Relaxed structures from a DFT study of the aqueous equilibrium [Si(C2H4NO2)(OH)4]⁻ + H2O ⇌ [Si(C2H4NO2)(OH)5]²⁻ + H⁺; ligand, in any protonation state: glycinate

They can include metastable forms and fragments. Learned potentials proposed many of the starting structures.

A dissolved species (2 C, 9 H, 1 N, 7 O and 1 Si atoms, charge -2, singlet), relaxed in B3LYP-D4 in a continuum of water:
20
pbc="F F F"
Si -0.988 0.231 0.762
N 0.849 0.751 -0.234
C 1.233 0.155 -1.519
C 1.657 -1.313 -1.409
O 1.735 -1.957 -2.49
O 1.943 -1.771 -0.266
H 1.617 0.634 0.431
H 0.739 1.758 -0.357
H 0.394 0.235 -2.222
H 2.087 0.695 -1.965
O -2.465 -0.165 1.649
O -0.033 -0.996 1.619
O -0.49 1.491 1.913
O -1.686 1.54 -0.208
O -1.375 -0.889 -0.549
H -2.576 0.458 2.379
H 0.71 -1.308 1.068
H 0.066 1.085 2.59
H -2.22 1.162 -0.918
H -1.197 -1.797 -0.275

A dissolved species (2 C, 5 H, 1 N, 5 O and 1 Si atoms, charge -2, singlet), relaxed in B3LYP-D4 in a continuum of water:
14
pbc="F F F"
Si -0.444 -1.876 0.235
N 0.4 -0.165 0.424
C 0.221 0.816 -0.668
C 0.898 2.171 -0.41
O 1.502 2.339 0.681
O 0.783 3.02 -1.334
H 1.404 -0.328 0.562
H 0.093 0.26 1.307
H 0.621 0.382 -1.595
H -0.855 0.98 -0.818
O 0.003 -2.389 -1.187
O -0.104 -2.587 1.604
O -2.052 -1.368 0.166
H -2.469 -1.254 1.032

A dissolved species (2 C, 9 H, 1 N, 7 O and 1 Si atoms, charge -2, singlet), relaxed in B3LYP-D4 in a continuum of water:
20
pbc="F F F"
Si -0.685 0.54 -0.913
N -0.266 -0.078 1.107
C 1.102 -0.371 1.552
C 1.66 -1.684 0.995
O 2.901 -1.862 1.116
O 0.85 -2.516 0.495
H -0.865 -0.879 1.319
H -0.634 0.697 1.659
H 1.764 0.454 1.257
H 1.151 -0.452 2.653
O -0.292 2.174 -0.32
O 1.022 0.338 -1.315
O -2.337 0.766 -0.304
O -0.969 -1.17 -1.245
O -1.167 1.042 -2.54
H -1.101 2.651 -0.094
H 1.514 1.143 -1.11
H -2.856 -0.028 -0.483
H -0.385 -1.728 -0.698
H -0.408 0.962 -3.132

A dissolved species (2 C, 9 H, 1 N, 7 O and 1 Si atoms, charge -2, singlet), relaxed in B3LYP-D4 in a continuum of water:
20
pbc="F F F"
Si -0.541 0.569 -0.966
N 0.366 0.318 0.979
C 1.275 -0.798 1.265
C 0.565 -2.149 1.387
O 1.303 -3.171 1.387
O -0.692 -2.159 1.521
H -0.38 0.329 1.679
H 0.872 1.196 1.101
H 2.032 -0.862 0.472
H 1.812 -0.638 2.217
O -1.154 2.095 -0.264
O 0.968 1.425 -1.371
O -1.902 -0.339 -0.307
O 0.211 -0.922 -1.504
O -1.336 0.849 -2.521
H -2.001 1.927 0.168
H 0.871 2.373 -1.214
H -1.59 -1.005 0.334
H 1.094 -0.747 -1.853
H -1.775 1.709 -2.509

A dissolved species (2 C, 9 H, 1 N, 7 O and 1 Si atoms, charge -2, singlet), relaxed in B3LYP-D4 in a continuum of water:
20
pbc="F F F"
Si -0.494 -1.092 0.408
N -0.139 0.483 -1.021
C 0.293 1.822 -0.605
C 1.75 1.879 -0.137
O 2.509 0.906 -0.41
O 2.106 2.931 0.46
H 0.513 0.124 -1.723
H -1.04 0.559 -1.493
H 0.203 2.543 -1.438
H -0.357 2.179 0.204
O 1.183 -1.562 0.121
O -2.12 -0.376 0.545
O 0.028 -0.013 1.704
O -0.806 -2.476 1.464
O -1.061 -1.991 -1.014
H 1.732 -0.779 -0.07
H -2.746 -0.862 -0.008
H -0.713 0.523 2.014
H -0.504 -2.268 2.358
H -0.338 -2.529 -1.359

A dissolved species (2 C, 5 H, 1 N, 5 O and 1 Si atoms, charge -2, singlet), relaxed in B3LYP-D4 in a continuum of water:
14
pbc="F F F"
Si 0.779 -0.986 -1.475
N 0.462 -0.271 0.275
C -0.486 0.859 0.396
C -0.527 1.49 1.796
O -1.399 2.386 1.963
O 0.301 1.091 2.655
H 0.16 -1.031 0.894
H 1.367 0.022 0.661
H -0.198 1.632 -0.33
H -1.49 0.506 0.124
O 1.681 -2.25 -1.187
O -0.804 -1.414 -1.875
O 1.222 0.257 -2.337
H -1.068 -2.292 -1.562

A dissolved species (2 C, 9 H, 1 N, 7 O and 1 Si atoms, charge -2, singlet), relaxed in B3LYP-D4 in a continuum of water:
20
pbc="F F F"
Si -0.136 -1.136 0.493
N 0.188 0.264 -1.099
C 0.658 1.632 -0.85
C -0.394 2.538 -0.203
O -1.603 2.167 -0.226
O 0.021 3.628 0.274
H 0.876 -0.217 -1.679
H -0.668 0.299 -1.658
H 1.547 1.598 -0.207
H 0.955 2.124 -1.794
O 1.583 -1.546 0.253
O -1.804 -0.561 0.502
O 0.379 0.082 1.665
O -0.44 -2.335 1.758
O -0.531 -2.254 -0.833
H 2.11 -1.181 0.975
H -1.855 0.374 0.225
H -0.389 0.458 2.113
H -0.745 -3.159 1.355
H 0.249 -2.777 -1.062

A dissolved species (2 C, 9 H, 1 N, 7 O and 1 Si atoms, charge -2, singlet), relaxed in B3LYP-D4 in a continuum of water:
20
pbc="F F F"
Si 0.052 -0.495 1.185
N 0.43 1.094 -0.21
C -0.254 1.165 -1.507
C 0.212 0.103 -2.507
O 1.299 -0.502 -2.28
O -0.511 -0.063 -3.526
H 0.187 1.923 0.333
H 1.441 1.146 -0.358
H -1.335 1.06 -1.351
H -0.085 2.145 -1.989
O 1.424 -1.312 0.437
O -1.282 0.548 1.746
O 1.148 0.41 2.234
O -0.177 -1.755 2.405
O -1.096 -1.216 0.032
H 1.502 -1.076 -0.506
H -2.122 0.229 1.393
H 0.639 0.918 2.878
H -0.804 -2.412 2.075
H -0.667 -1.91 -0.484

A dissolved species with 12 outer waters (2 C, 33 H, 1 N, 19 O and 1 Si atoms, charge -2, singlet), relaxed in B3LYP-D4 in a continuum of water:
56
pbc="F F F"
Si -0.083 0.513 0.679
N 0.186 -0.291 2.592
C 1.536 -0.513 3.138
C 2.337 -1.564 2.371
O 3.588 -1.476 2.391
O 1.688 -2.496 1.795
H -0.354 -1.159 2.662
H -0.298 0.37 3.202
H 2.087 0.434 3.138
H 1.473 -0.864 4.183
O -0.039 2.099 1.473
O 1.663 0.601 0.487
O -1.813 0.421 1.049
O -0.084 -1.144 0.065
O -0.415 1.165 -0.944
H -0.908 2.458 1.693
H 2.063 1.38 0.9
H -2.201 -0.375 0.664
H 0.463 -1.73 0.619
H 0.401 1.212 -1.461
O -5.468 1.918 -0.828
H -4.757 2.165 -0.177
H -6.15 2.599 -0.726
O -0.437 -1.278 -4.297
H 0.194 -1.498 -3.56
H -0.719 -2.135 -4.651
O -1.811 3.447 -1.381
H -2.47 3.123 -2.035
H -1.248 2.646 -1.204
O -2.239 -0.058 -2.517
H -1.697 -0.5 -3.207
H -1.567 0.353 -1.908
O -3.372 2.582 0.779
H -2.847 1.743 0.903
H -2.86 3.048 0.078
O 2.27 3.253 2.025
H 2.418 3.942 1.361
H 1.343 2.925 1.853
O 4.705 -2.202 -0.053
H 4.036 -2.86 -0.344
H 4.392 -1.965 0.852
O 2.41 -3.769 -0.542
H 2.162 -3.378 0.33
H 1.96 -3.185 -1.192
O 1.167 -1.791 -2.179
H 0.63 -1.505 -1.38
H 1.971 -1.222 -2.113
O 3.309 -0.175 -1.473
H 2.697 0.139 -0.75
H 3.881 -0.837 -1.024
O -3.74 2.178 -3.032
H -4.427 2.107 -2.331
H -3.222 1.339 -2.944
O -0.694 -3.534 2.687
H 0.172 -3.19 2.363
H -1.28 -3.466 1.919
